Relaxed point defects in NaGeGaS4 (P21/c)

Each is one defect in a periodic cell, named by the atoms that it adds and removes. Nearby atoms may have rearranged, and its site needn't be the most stable one. Unless it was free, the lattice is the bulk crystal's, which may come from another functional.

S in place of one Na atom (Ga8Ge8Na7S33, charge +1), loosely relaxed in r2SCAN+rVV10:
56
Lattice="-6.534 0 6.9505 -6.655 0 -7.181 0 -15.1794 0" pbc="T T T"
S -6.635 -3.275 -7.069
Ge -6.234 -13.951 -6.426
Ge -6.788 -6.321 -4.559
S -5.422 -13.82 -4.386
S -4.886 -7.456 -4.416
Ga -4.64 -11.642 -4.27
S -5.182 -2.874 -4.084
S -6.668 -10.577 -3.943
S -6.391 -4.395 -3.274
Ga -8.62 -3.265 -3.07
Ge -6.099 -8.708 -2.95
S -7.915 -7.321 -2.91
S -7.684 -1.222 -2.902
Na -7.796 -13.332 -2.79
S -9.885 -11.546 -2.607
S -3.259 -11.405 -2.523
Na -11.994 -5.895 -1.427
S -9.959 -3.938 -1.403
S -12.007 -8.864 -1.088
S -3.44 -4.023 -1.099
Ga -11.184 -11.07 -0.863
S -5.317 -8.784 -0.897
Ge -6.989 -1.223 -0.794
S -11.603 -0.157 -0.835
Ga -4.528 -11.03 -0.74
Na -5.547 -5.874 -0.738
S -4.993 -0.232 -0.607
S -6.565 -12.042 -0.534
S -6.707 -3.137 0.305
S -8.202 -14.957 0.414
Ga -8.718 -4.15 0.39
Ge -6.205 -13.911 0.578
Ga -1.992 -4.155 0.579
S -1.533 -15.083 0.704
Na -7.673 -9.542 0.672
S -8.054 -6.336 0.739
S -1.114 -6.349 0.687
Na -1.081 -9.567 0.807
S -9.88 -11.137 0.93
S -3.253 -11.24 1.066
S -3.245 -3.66 2.361
S -9.987 -3.948 2.452
Na -5.348 -1.714 2.468
S -5.446 -13.895 2.648
Ga -4.563 -11.722 2.807
S -5.135 -7.398 2.762
Ge -7.133 -6.371 2.76
S -6.619 -10.743 3.033
S -6.649 -4.429 3.67
Ge -6.252 -8.86 4.085
S -8.234 -7.77 4.108
Ga -8.583 -3.393 4.249
S -7.8 -1.242 4.248
Na -7.79 -13.32 4.329
Ge -6.895 -1.25 6.301
S -6.556 -12.075 6.61

S in place of one Na atom (Ga8Ge8Na7S33, charge -1), loosely relaxed in r2SCAN+rVV10:
56
Lattice="-6.534 0 6.9505 -6.655 0 -7.181 0 -15.1794 0" pbc="T T T"
S -6.695 -3.224 -6.804
Ge -6.176 -13.976 -6.514
S -5.292 -13.89 -4.501
Ga -4.557 -11.715 -4.275
S -5.14 -7.389 -4.288
Ge -7.128 -6.314 -4.283
S -6.614 -10.732 -3.974
S -6.689 -4.384 -3.361
Ga -8.718 -3.368 -3.086
Ge -6.237 -8.826 -2.948
S -8.215 -7.76 -2.921
Na -7.616 -13.367 -2.781
S -8.035 -1.172 -2.81
S -9.819 -11.6 -2.565
S -3.24 -11.58 -2.464
S -10.003 -4.022 -1.358
S -3.423 -4.122 -1.186
S -11.96 -8.828 -1.088
Na -5.682 -5.716 -1.054
Na -12.22 -5.699 -1.026
S -11.649 -0.141 -1.026
S -5.332 -8.826 -0.934
Ge -7.073 -1.191 -0.851
Ga -11.116 -11.02 -0.839
S -5.084 -0.12 -0.845
Ga -4.529 -11.035 -0.725
S -6.577 -11.998 -0.444
S -6.655 -3.103 0.186
Ga -8.699 -4.074 0.437
S -8.14 -14.989 0.587
S -1.513 -15.011 0.599
Ge -6.174 -13.926 0.558
Ga -2.1 -4.142 0.606
S -7.966 -6.297 0.734
Na -7.594 -9.399 0.814
Na -1.039 -9.45 0.88
S -1.356 -6.373 0.874
S -9.821 -11.021 0.97
S -3.224 -11.165 1.082
S -10.047 -3.648 2.267
S -3.405 -3.542 2.319
S -10.643 -1.721 2.251
Na -5.573 -1.803 2.508
S -5.307 -13.936 2.596
S -5.079 -7.486 2.678
Ge -7.033 -6.372 2.733
Ga -4.488 -11.763 2.83
S -6.549 -10.807 3.101
S -6.598 -4.491 3.771
S -8.173 -7.824 4.029
Ge -6.184 -8.874 4.073
Ga -8.653 -3.493 4.08
S -7.847 -1.33 4.269
Na -7.696 -13.502 4.456
Ge -6.902 -1.322 6.287
S -6.48 -12.028 6.634

S in place of one Na atom (Ga8Ge8Na7S33, charge -3), loosely relaxed in r2SCAN+rVV10:
56
Lattice="-6.534 0 6.9505 -6.655 0 -7.181 0 -15.1794 0" pbc="T T T"
S -6.683 -3.209 -6.861
Ge -6.207 -13.992 -6.468
S -5.309 -13.897 -4.458
Ga -4.518 -11.73 -4.285
Ge -7.594 -6.175 -4.096
S -6.525 -10.719 -4.031
S -5.363 -7.141 -4.027
S -6.543 -3.803 -3.463
Ga -8.731 -3.194 -3.161
S -5.538 -1.986 -3.157
S -8.441 -8.159 -2.973
Ge -6.334 -8.795 -2.939
Na -7.623 -13.443 -2.73
S -9.796 -11.608 -2.55
S -3.219 -11.635 -2.463
S -8.658 -1.063 -2.329
S -9.746 -4.493 -1.569
Na -5.595 -5.572 -1.436
S -3.315 -4.071 -1.334
Ge -6.704 -1.389 -1.247
S -11.998 -8.875 -1.005
Na -12.226 -5.643 -1.011
S -5.336 -8.891 -0.942
S -11.642 -0.197 -0.882
Ga -11.115 -11.046 -0.831
S -4.901 -0.015 -0.798
Ga -4.555 -11.068 -0.75
S -6.575 -12.06 -0.393
S -6.503 -3.231 0.041
Ga -8.552 -4.188 0.286
Ga -2.068 -4.244 0.508
S -1.547 -15.021 0.63
Ge -6.144 -14.006 0.617
S -7.667 -6.397 0.616
Na -7.611 -9.376 0.722
S -7.906 -0.069 0.73
S -1.366 -6.432 0.772
S -9.768 -11.1 0.945
S -3.189 -11.169 1.035
Na -1.197 -9.225 1.131
S -9.839 -3.572 1.983
S -3.36 -3.452 2.185
Na -5.66 -1.779 2.25
S -5.207 -13.891 2.642
Ge -6.874 -6.326 2.659
Ga -4.426 -11.733 2.809
S -4.899 -7.408 2.836
S -6.471 -10.716 3.061
S -6.555 -4.414 3.683
Ga -8.644 -3.438 3.852
S -8.074 -7.738 3.967
Ge -6.11 -8.814 4.109
S -7.771 -1.259 4.212
Na -7.606 -13.475 4.332
Ge -6.943 -1.31 6.273
S -6.476 -12.075 6.615

S in place of one Na atom (Ga8Ge8Na7S33, charge -2, atomic moments summing to 0.7 μB), loosely relaxed in r2SCAN+rVV10:
56
Lattice="-6.534 0 6.9505 -6.655 0 -7.181 0 -15.1794 0" pbc="T T T"
S -6.659 -3.189 -6.819
Ge -6.265 -13.975 -6.437
S -5.435 -13.872 -4.397
Ga -4.566 -11.73 -4.283
Ge -7.25 -6.191 -4.317
S -6.557 -10.638 -4.053
S -5.151 -7.151 -4.144
S -6.599 -3.967 -3.231
S -5.614 -2.135 -3.172
Ga -8.81 -3.262 -3.116
Ge -6.233 -8.739 -2.986
S -8.279 -7.838 -3.021
Na -7.753 -13.47 -2.68
S -9.81 -11.517 -2.591
S -3.226 -11.56 -2.498
S -8.698 -1.11 -2.372
S -9.745 -4.574 -1.52
S -3.324 -4.056 -1.308
Na -5.487 -5.695 -1.235
Ge -6.77 -1.387 -1.209
Na -12.212 -5.637 -1.125
S -11.981 -8.873 -1.005
S -5.35 -8.838 -0.956
S -4.913 -0.06 -0.864
Ga -11.144 -11.07 -0.848
Ga -4.547 -11.038 -0.771
S -11.647 -0.166 -0.829
S -6.555 -12.048 -0.445
S -6.525 -3.217 0.087
Ga -8.554 -4.225 0.349
Ga -2.054 -4.16 0.512
Ge -6.103 -13.995 0.559
S -7.898 -0.021 0.631
S -1.59 -15.03 0.659
Na -7.636 -9.432 0.741
S -7.675 -6.426 0.658
S -1.303 -6.386 0.733
S -9.8 -11.19 0.926
S -3.216 -11.106 1.03
Na -1.126 -9.294 0.955
S -9.87 -3.605 2.026
S -3.393 -3.555 2.209
Na -5.642 -1.789 2.283
S -5.206 -13.89 2.605
Ge -6.888 -6.338 2.702
Ga -4.462 -11.711 2.785
S -4.913 -7.415 2.865
S -6.515 -10.725 3.069
S -6.562 -4.402 3.677
Ga -8.649 -3.424 3.875
S -8.082 -7.729 4.037
Ge -6.126 -8.827 4.122
S -7.773 -1.255 4.248
Na -7.625 -13.436 4.281
Ge -6.941 -1.284 6.31
S -6.518 -12.072 6.608

S in place of one Na atom (Ga8Ge8Na7S33, charge -4, atomic moments summing to 0.6 μB), loosely relaxed in r2SCAN+rVV10:
56
Lattice="-6.534 0 6.9505 -6.655 0 -7.181 0 -15.1794 0" pbc="T T T"
S -6.754 -3.196 -6.857
Ge -6.215 -13.996 -6.417
S -5.34 -13.866 -4.389
Ga -4.48 -11.731 -4.259
Ge -7.582 -6.175 -4.132
S -6.472 -10.69 -4.034
S -5.334 -7.105 -4.017
S -6.632 -3.772 -3.522
S -5.66 -1.935 -3.259
Ga -8.856 -3.256 -3.194
S -8.41 -8.167 -2.988
Ge -6.291 -8.776 -2.938
Na -7.763 -13.66 -2.613
S -9.73 -11.568 -2.539
S -3.138 -11.576 -2.472
S -8.955 -1.163 -2.414
S -9.729 -4.664 -1.581
Na -5.683 -5.457 -1.48
S -3.34 -4.086 -1.398
Ge -6.804 -1.27 -1.328
Na -12.252 -5.582 -1.055
S -11.941 -8.867 -1.006
S -5.294 -8.902 -0.941
Ga -11.083 -11.053 -0.83
S -11.648 -0.217 -0.803
Ga -4.495 -11.089 -0.747
S -4.707 -0.166 -0.471
S -6.466 -12.143 -0.435
S -6.601 -3.178 -0.028
Ga -8.578 -4.198 0.274
Ga -2.11 -4.292 0.459
S -7.67 -6.439 0.634
S -1.579 -14.97 0.665
Ge -6.072 -14.065 0.693
Na -7.544 -9.461 0.682
S -1.319 -6.462 0.722
S -8 -14.987 0.935
S -9.746 -11.107 0.952
S -3.135 -11.127 1.05
Na -1.103 -9.236 1.104
S -9.885 -3.573 1.96
S -3.464 -3.689 2.144
Na -5.578 -1.763 2.118
S -5.135 -13.862 2.739
Ge -6.872 -6.301 2.664
Ga -4.368 -11.726 2.821
S -4.873 -7.343 2.873
S -6.41 -10.683 3.059
S -6.576 -4.371 3.661
Ga -8.667 -3.389 3.811
S -8.038 -7.716 4.008
Ge -6.069 -8.782 4.116
Na -7.597 -13.475 4.181
S -7.761 -1.228 4.221
Ge -6.982 -1.273 6.303
S -6.437 -12.087 6.608

S in place of one Ga atom (Ga7Ge8Na8S33, charge +1), loosely relaxed in r2SCAN+rVV10:
56
Lattice="-6.534 0 6.9505 -6.655 0 -7.181 0 -15.1794 0" pbc="T T T"
Ge -6.184 -13.947 -6.383
Na -5.755 -1.697 -4.74
S -5.436 -13.839 -4.308
Ge -7.001 -6.285 -4.302
Ga -4.531 -11.682 -4.243
S -5.017 -7.322 -4.236
S -6.566 -10.641 -4.025
S -6.692 -4.319 -3.353
Ga -8.756 -3.39 -3.07
Ge -6.163 -8.785 -2.943
S -8.114 -7.635 -2.893
Na -7.819 -13.373 -2.751
S -7.929 -1.225 -2.767
S -9.756 -11.444 -2.604
S -3.138 -11.408 -2.53
S -3.285 -4.809 -1.39
S -10.037 -3.962 -1.275
Na -12.102 -5.858 -1.209
Na -5.995 -5.9 -1.059
S -11.889 -8.864 -1.026
Ga -11.1 -11.103 -0.86
S -5.349 -8.825 -0.893
Ga -4.424 -10.993 -0.765
Ge -6.998 -1.273 -0.757
S -4.957 -0.342 -0.692
S -6.426 -12.103 -0.571
S -11.468 -0.292 -0.529
S -0.126 -3.207 0.114
S -6.656 -3.229 0.263
Ga -8.675 -4.209 0.472
S -8.024 -15 0.604
Ge -6.021 -13.946 0.553
Na -7.658 -9.642 0.6
Ga -2.077 -4.23 0.588
S -1.475 -15.078 0.757
Na -0.984 -9.384 0.83
S -8.148 -6.445 0.791
S -1.209 -6.369 0.849
S -9.779 -11.319 0.915
S -3.103 -11.072 1.015
S -3.42 -3.597 2.277
S -10.011 -3.707 2.373
Na -5.366 -1.577 2.434
S -5.123 -13.805 2.555
Ga -4.37 -11.601 2.756
Ge -7.287 -6.42 2.818
S -6.433 -10.623 2.975
S -5.17 -7.109 2.986
S -6.994 -4.34 3.672
S -8.913 -3.579 4.129
S -7.482 -0.893 4.147
Na -7.565 -13.263 4.182
Ge -6.154 -8.804 4.162
S -8.22 -7.865 4.215
Ge -6.869 -1.14 6.188
S -6.465 -12.117 6.571

S in place of one Ga atom (Ga7Ge8Na8S33, charge +2, atomic moments summing to 0.7 μB), loosely relaxed in r2SCAN+rVV10:
56
Lattice="-6.534 0 6.9505 -6.655 0 -7.181 0 -15.1794 0" pbc="T T T"
Ge -6.2 -13.918 -6.394
Na -5.705 -1.706 -4.706
Ge -6.977 -6.301 -4.379
S -5.495 -13.869 -4.31
Ga -4.635 -11.687 -4.205
S -5.029 -7.405 -4.24
S -6.682 -10.688 -3.97
S -6.578 -4.351 -3.41
Ga -8.624 -3.401 -3.087
S -8.17 -7.605 -2.988
Ge -6.252 -8.804 -2.941
S -7.857 -1.22 -2.784
Na -7.866 -13.323 -2.743
S -9.869 -11.432 -2.557
S -3.296 -11.443 -2.449
S -3.278 -4.205 -1.405
S -9.924 -3.948 -1.307
Na -11.87 -5.969 -1.183
Na -5.791 -5.962 -1.135
S -12.057 -8.869 -0.942
S -5.472 -8.86 -0.87
Ga -11.195 -11.065 -0.802
Ge -6.965 -1.285 -0.761
Ga -4.614 -11.046 -0.706
S -4.983 -0.225 -0.641
S -11.374 -0.125 -0.624
S -6.635 -12.099 -0.457
S -13.087 -3.199 -0.176
S -6.514 -3.241 0.214
Ga -8.537 -4.201 0.41
S -1.435 -15.155 0.65
S -8.103 -15.122 0.635
Ge -6.18 -13.95 0.628
Ga -1.895 -4.136 0.551
Na -7.785 -9.592 0.684
S -8.085 -6.441 0.728
S -1.129 -6.309 0.736
Na -1.165 -9.529 0.898
S -9.879 -11.309 0.968
S -3.273 -11.292 1.06
S -3.264 -3.61 2.246
Na -4.977 -1.498 2.178
S -9.856 -3.657 2.339
S -5.317 -13.869 2.676
Ge -7.296 -6.484 2.778
Ga -4.535 -11.612 2.859
S -5.202 -7.226 3.012
S -6.592 -10.661 3.058
S -6.858 -4.444 3.674
S -8.668 -3.453 3.997
S -7.183 -0.894 4.052
Ge -6.281 -8.83 4.227
S -8.336 -7.856 4.167
Na -7.793 -13.27 4.332
Ge -6.672 -1.148 6.188
S -6.565 -12.09 6.613

S in place of one Ge atom (Ga8Ge7Na8S33, charge +2), loosely relaxed in r2SCAN+rVV10:
56
Lattice="-6.534 0 6.9505 -6.655 0 -7.181 0 -15.1794 0" pbc="T T T"
S -6.758 -3.049 -6.958
Ge -6.173 -13.904 -6.458
S -5.36 -13.942 -4.456
Ge -6.872 -6.232 -4.371
Ga -4.561 -11.669 -4.288
Na -5.618 -1.842 -4.278
S -4.944 -7.361 -4.249
S -6.607 -10.703 -4.09
S -8.173 -7.709 -3.272
S -6.601 -4.386 -3.199
Ge -6.202 -8.804 -3.041
Ga -8.684 -3.47 -2.957
S -7.998 -1.234 -2.787
Na -7.692 -13.264 -2.738
S -9.84 -11.523 -2.643
S -3.276 -11.523 -2.493
Na -11.505 -6.182 -1.481
S -9.999 -3.936 -1.206
S -3.483 -4.004 -1.131
S -12.087 -8.953 -0.996
S -5.48 -8.848 -0.951
Na -5.551 -5.899 -0.967
Ga -11.121 -11.07 -0.88
Ga -4.588 -11.026 -0.753
Ge -7.071 -1.231 -0.775
S -11.713 -0.371 -0.83
S -5.106 -0.135 -0.81
S -6.632 -11.995 -0.451
S -6.598 -3.138 0.211
Ge -6.226 -13.904 0.549
S -1.485 -15.136 0.625
S -8.19 -15.02 0.599
Ga -2.165 -4.195 0.636
Ga -8.635 -4.089 0.556
S -0.794 -6.041 0.67
Na -7.806 -9.379 0.776
S -7.891 -6.286 0.771
S -9.801 -11.31 0.891
S -3.218 -11.26 0.99
Na -1.277 -9.284 0.969
S -9.827 -3.293 2.289
S -3.359 -3.722 2.431
Na -5.337 -1.769 2.358
S -5.323 -13.933 2.57
Ga -4.502 -11.721 2.755
Ge -7.017 -6.366 2.798
S -5.026 -7.415 2.881
S -6.561 -10.745 2.987
S -6.588 -4.468 3.856
Na -7.653 -13.189 4.095
Ge -6.223 -8.894 4.116
S -8.19 -7.814 4.057
Ga -8.66 -3.657 4.118
S -7.79 -1.265 4.546
S -6.945 -1.237 6.35
S -6.509 -12.152 6.509

S in place of one Ge atom (Ga8Ge7Na8S33, charge +1, atomic moments summing to 0.7 μB), loosely relaxed in r2SCAN+rVV10:
56
Lattice="-6.534 0 6.9505 -6.655 0 -7.181 0 -15.1794 0" pbc="T T T"
Na -5.578 -1.753 -4.668
Ge -6.92 -6.211 -4.374
S -5.452 -13.867 -4.313
Ga -4.616 -11.666 -4.239
S -4.992 -7.345 -4.212
S -6.657 -10.658 -4.057
S -6.586 -4.306 -3.324
S -8.191 -7.623 -3.155
Ge -6.253 -8.777 -2.994
Ga -8.657 -3.393 -3.027
S -7.902 -1.185 -2.757
Na -7.841 -13.283 -2.736
S -9.843 -11.382 -2.604
S -3.295 -11.456 -2.464
Na -11.73 -6.072 -1.462
S -9.967 -3.973 -1.31
S -3.47 -4.086 -1.187
Na -5.593 -5.87 -1.066
S -12.147 -8.925 -0.979
S -5.525 -8.854 -0.907
Ga -11.18 -11.059 -0.845
Ga -4.622 -11.021 -0.725
Ge -6.989 -1.269 -0.749
S -5.015 -0.196 -0.689
S -6.634 -12.082 -0.423
S -11.023 -0.221 -0.435
S -0.066 -3.134 0.059
S -6.592 -3.218 0.188
Ge -12.468 -14.013 0.495
Ga -8.654 -4.141 0.487
Ge -6.144 -13.945 0.638
Ga -2.127 -4.14 0.575
S -1.262 -0.081 0.552
S -8.066 -15.127 0.75
S -7.897 -6.349 0.698
S -0.95 -6.14 0.699
Na -7.821 -9.42 0.797
S -9.858 -11.269 0.935
S -3.258 -11.182 1.031
Na -1.29 -9.242 0.971
S -9.918 -3.482 2.213
S -3.319 -3.548 2.348
Na -5.515 -1.814 2.427
S -5.273 -13.9 2.671
Ge -7.046 -6.382 2.735
Ga -4.509 -11.671 2.811
S -5.062 -7.443 2.868
S -6.598 -10.758 3.035
S -6.623 -4.473 3.759
S -8.231 -7.792 4.034
Ge -6.272 -8.884 4.133
Ga -8.69 -3.6 4.052
Na -7.697 -13.223 4.209
S -7.961 -1.307 4.405
S -6.854 -1.313 6.144
S -6.47 -12.239 6.565

Na in place of one S atom (Ga8Ge8Na9S31, charge +1), loosely relaxed in r2SCAN+rVV10:
56
Lattice="-6.534 0 6.9505 -6.655 0 -7.181 0 -15.1794 0" pbc="T T T"
S -6.641 -3.186 -6.739
Ge -6.228 -13.907 -6.526
S -5.349 -13.85 -4.512
Ga -4.603 -11.63 -4.373
Na -5.646 -1.823 -4.336
S -5.203 -7.459 -4.171
Ge -7.162 -6.347 -4.172
S -6.721 -10.783 -4.086
S -6.725 -4.416 -3.19
Ga -8.776 -3.446 -2.985
Na -7.787 -13.364 -2.92
Ge -6.411 -8.945 -2.939
S -8.338 -7.794 -2.915
S -9.897 -11.484 -2.7
S -3.245 -11.411 -2.62
S -8.214 -1.221 -2.622
Na -4.511 -6.486 -1.549
S -10.088 -4.094 -1.31
S -3.298 -4.061 -1.176
Ga -11.242 -10.963 -1.006
Na -12.164 -5.891 -1.016
S -5.551 -9.072 -0.906
Ga -4.571 -11.238 -0.822
S -11.585 -0.262 -0.759
S -6.527 -12.399 -0.626
Ge -7.712 -1.488 -0.41
S -5.488 -0.824 -0.374
S -7.142 -5.511 0.412
Ga -8.682 -3.719 0.385
Ge -6.343 -14.186 0.648
Na -5.357 -3.383 0.611
S -1.532 -15.022 0.725
Na -7.876 -9.203 0.725
Ga -2.009 -4.164 0.662
S -8.456 -14.894 0.793
S -9.952 -10.973 0.807
Na -1.168 -9.508 0.763
S -3.214 -11.336 0.933
S -1.314 -6.358 0.942
S -9.892 -3.6 2.272
S -3.354 -3.517 2.331
Ge -6.752 -6.085 2.526
S -5.383 -13.899 2.623
S -4.889 -7.333 2.62
Ga -4.538 -11.709 2.682
S -6.575 -10.684 2.802
S -8.154 -7.632 3.41
Na -4.471 -1.138 3.684
Ge -6.205 -8.759 3.784
S -6.483 -4.366 3.866
Ga -8.537 -3.38 4.032
Na -7.8 -13.356 4.155
S -7.744 -1.223 4.32
S -5.559 -8.809 5.903
Ge -6.94 -1.283 6.371
S -6.558 -12.087 6.454

Na in place of one S atom (Ga8Ge8Na9S31, charge +3), loosely relaxed in r2SCAN+rVV10:
56
Lattice="-6.534 0 6.9505 -6.655 0 -7.181 0 -15.1794 0" pbc="T T T"
Ge -6.269 -13.933 -6.73
S -6.66 -3.438 -6.52
S -5.603 -14.037 -4.658
Ga -4.675 -11.853 -4.31
S -5.069 -7.314 -4.161
Ge -7.109 -6.392 -4.155
S -6.628 -10.716 -4.053
Na -5.593 -1.93 -4.022
S -6.803 -4.438 -3.166
Ge -6.131 -8.891 -2.926
Ga -8.849 -3.447 -2.9
Na -7.625 -13.151 -2.762
S -8.133 -7.844 -2.795
S -8.118 -1.226 -2.804
S -9.847 -11.55 -2.606
S -3.59 -12.224 -2.418
Na -5.386 -5.981 -1.13
S -10.056 -3.977 -1.101
S -5.132 -8.937 -0.961
Na -11.97 -5.994 -1.027
S -3.466 -3.904 -0.957
S -5.343 -15.107 -0.877
S -12.01 -8.89 -0.898
S -11.522 -0.339 -0.924
Ga -11.071 -11.04 -0.819
Ge -7.263 -1.105 -0.781
Ga -4.577 -11.176 -0.725
S -6.748 -11.833 -0.359
S -1.591 -15.172 0.125
S -6.673 -2.92 0.313
Ga -8.574 -4.182 0.538
S -8.427 -14.868 0.56
Ge -6.448 -13.764 0.589
Na -7.816 -9.233 0.701
S -7.526 -6.229 0.753
Na -1.304 -9.484 0.908
Ga -2.196 -4.33 0.873
S -3.174 -11.542 0.982
S -9.822 -11.27 1.009
S -1.34 -6.437 0.982
Na -4.019 -0.991 1.528
S -9.869 -3.586 2.354
S -3.527 -3.578 2.477
Na -7.749 -1.609 2.539
S -5.537 -13.894 2.608
Ga -4.485 -11.706 2.777
Ge -6.718 -6.184 2.815
S -6.396 -10.432 2.882
S -4.736 -7.148 3.109
Na -7.613 -12.644 4
S -6.632 -4.237 3.963
S -7.967 -7.567 4.076
Ge -6.003 -8.705 4.188
Ga -8.841 -4.204 4.182
S -6.499 -12.037 6.442
Ge -6.592 -1.506 6.781

Na in place of one S atom (Ga8Ge8Na9S31, charge -1), loosely relaxed in r2SCAN+rVV10:
56
Lattice="-6.534 0 6.9505 -6.655 0 -7.181 0 -15.1794 0" pbc="T T T"
S -6.74 -3.155 -6.837
Ge -6.104 -13.94 -6.523
S -5.143 -13.983 -4.524
S -5.113 -7.431 -4.438
Ge -7.123 -6.419 -4.403
Na -5.868 -2.168 -4.277
Ga -4.373 -11.738 -4.214
S -6.444 -10.828 -3.999
S -6.835 -4.574 -3.257
S -8.184 -7.967 -3.153
Ga -8.878 -3.44 -3.112
Ge -6.121 -8.874 -3.021
S -8.105 -1.314 -3.016
Na -7.289 -13.312 -2.556
S -9.65 -11.609 -2.554
S -3.158 -11.757 -2.36
S -10.073 -4.077 -1.311
S -3.42 -3.984 -1.304
Na -12.187 -5.808 -1.209
S -5.154 -8.769 -1.058
S -11.793 -8.832 -1.049
Na -5.688 -5.698 -0.873
S -11.526 -0.21 -0.885
Ga -10.915 -11.017 -0.827
S -5.783 -15.091 -0.745
Ga -4.482 -11.077 -0.661
Ge -7.739 -1.168 -0.703
S -6.571 -11.784 -0.311
S -6.681 -3.152 0.007
Ga -8.65 -4.109 0.428
Ga -2.138 -4.176 0.519
S -1.467 -14.924 0.598
S -1.297 -6.359 0.728
Na -7.419 -9.382 0.778
S -8.09 -6.368 0.83
Ge -6.808 -13.77 0.893
Na -0.908 -9.409 0.925
S -9.649 -11.104 1.014
S -3.12 -11.025 1.104
Na -4.865 -1.423 1.548
Na -9.493 -0.347 1.493
S -9.86 -3.146 2.118
S -3.496 -3.752 2.235
S -5.135 -13.91 2.571
Ga -4.333 -11.807 2.824
S -5.069 -7.371 2.751
Ge -7.085 -6.356 2.794
S -6.392 -10.761 3.114
S -6.643 -4.42 3.707
Ga -8.622 -3.339 3.976
Ge -6.07 -8.856 4.128
S -8.079 -7.832 4.18
S -7.716 -1.206 4.227
Na -7.322 -13.278 4.32
Ge -6.89 -1.228 6.266
S -6.315 -11.999 6.647

Na in place of one S atom (Ga8Ge8Na9S31, charge +2, atomic moments summing to 0.6 μB), loosely relaxed in r2SCAN+rVV10:
56
Lattice="-6.534 0 6.9505 -6.655 0 -7.181 0 -15.1794 0" pbc="T T T"
Ge -6.306 -14.047 -6.746
S -6.676 -3.254 -6.553
S -5.625 -14.074 -4.648
Ga -4.698 -11.913 -4.33
Na -5.686 -1.845 -4.302
S -5.07 -7.33 -4.165
Ge -7.108 -6.383 -4.143
S -6.63 -10.731 -4.041
S -6.768 -4.433 -3.168
Ge -6.128 -8.898 -2.927
Ga -8.834 -3.468 -2.9
Na -7.647 -13.197 -2.776
S -8.115 -7.842 -2.764
S -8.104 -1.244 -2.784
S -9.846 -11.552 -2.594
S -3.59 -12.198 -2.428
Na -5.386 -5.96 -1.093
S -10.027 -4.061 -1.114
S -5.123 -8.944 -0.964
S -11.582 -0.329 -0.976
S -11.949 -8.886 -0.88
Na -12.169 -5.852 -0.88
S -3.439 -3.917 -0.939
S -5.326 -15.119 -0.838
Ga -11.082 -11.08 -0.798
Ge -7.243 -1.124 -0.768
Ga -4.587 -11.185 -0.721
S -6.754 -11.851 -0.363
S -1.636 -15.098 0.082
S -6.667 -2.935 0.334
S -8.421 -14.888 0.571
Ge -6.45 -13.779 0.603
Ga -8.576 -4.184 0.554
Na -7.803 -9.263 0.707
S -7.543 -6.25 0.789
Na -1.232 -9.514 0.871
Ga -2.076 -4.238 0.864
S -3.2 -11.501 1.005
S -9.818 -11.282 1.027
S -1.39 -6.435 1.029
Na -3.864 -0.924 1.585
S -9.849 -3.542 2.363
S -3.491 -3.575 2.467
S -5.546 -13.889 2.625
Na -7.666 -1.577 2.604
Ga -4.503 -11.702 2.803
Ge -6.709 -6.207 2.838
S -6.427 -10.458 2.945
S -4.729 -7.193 3.083
S -6.605 -4.251 3.945
Na -7.587 -12.706 4.146
S -7.936 -7.573 4.146
Ge -5.976 -8.712 4.219
Ga -8.814 -4.132 4.193
Ge -6.825 -1.546 6.174
S -6.486 -12.05 6.536

Na in place of one S atom (Ga8Ge8Na9S31, charge -2, atomic moments summing to 0.7 μB), relaxed in r2SCAN+rVV10:
56
Lattice="-6.534 0 6.9505 -6.655 0 -7.181 0 -15.1794 0" pbc="T T T"
S -6.683 -3.293 -6.779
Na -7.493 -9.471 -6.27
S -5.175 -13.973 -4.479
S -5.24 -7.462 -4.518
Ge -7.258 -6.45 -4.407
Na -5.905 -2.17 -4.369
Ga -4.386 -11.753 -4.21
S -6.464 -10.846 -3.963
S -6.888 -4.605 -3.286
S -8.251 -7.983 -3.083
Ga -8.897 -3.422 -3.116
Ge -6.179 -8.871 -3.027
S -8.065 -1.317 -2.953
Na -7.323 -13.382 -2.516
S -9.634 -11.537 -2.538
S -3.166 -11.729 -2.349
S -10.097 -4.144 -1.362
S -3.361 -3.892 -1.328
S -11.787 -8.772 -1.069
S -5.148 -8.73 -1.1
Na -12.38 -5.709 -1.084
Na -5.595 -5.648 -0.941
Ga -10.92 -10.974 -0.812
S -11.082 -0.023 -0.825
Ga -4.489 -11.034 -0.66
S -5.772 -15.114 -0.616
Ge -7.723 -1.195 -0.623
S -6.566 -11.774 -0.314
S -6.698 -3.225 0.02
S -1.201 -15.071 0.307
Ge -12.475 -13.977 0.363
Ga -8.693 -4.16 0.391
Ga -2.125 -4.099 0.532
Na -7.364 -9.362 0.803
S -8.058 -6.408 0.792
S -1.533 -6.418 0.78
Ge -6.839 -13.728 0.946
S -9.68 -10.989 1.052
S -3.176 -10.914 1.137
Na -9.462 -0.421 1.63
Na -5.258 -1.5 1.87
S -9.956 -3.344 2.096
S -3.52 -3.671 2.231
S -5.16 -13.839 2.609
S -5.073 -7.404 2.669
Ge -7.068 -6.347 2.759
Ga -4.354 -11.749 2.865
S -6.429 -10.747 3.186
S -6.635 -4.416 3.679
Ga -8.603 -3.263 3.89
S -7.695 -1.154 3.879
Ge -6.076 -8.811 4.121
S -8.076 -7.771 4.194
Na -7.394 -13.407 4.466
Ge -6.455 -1.371 5.976
S -6.281 -11.994 6.665
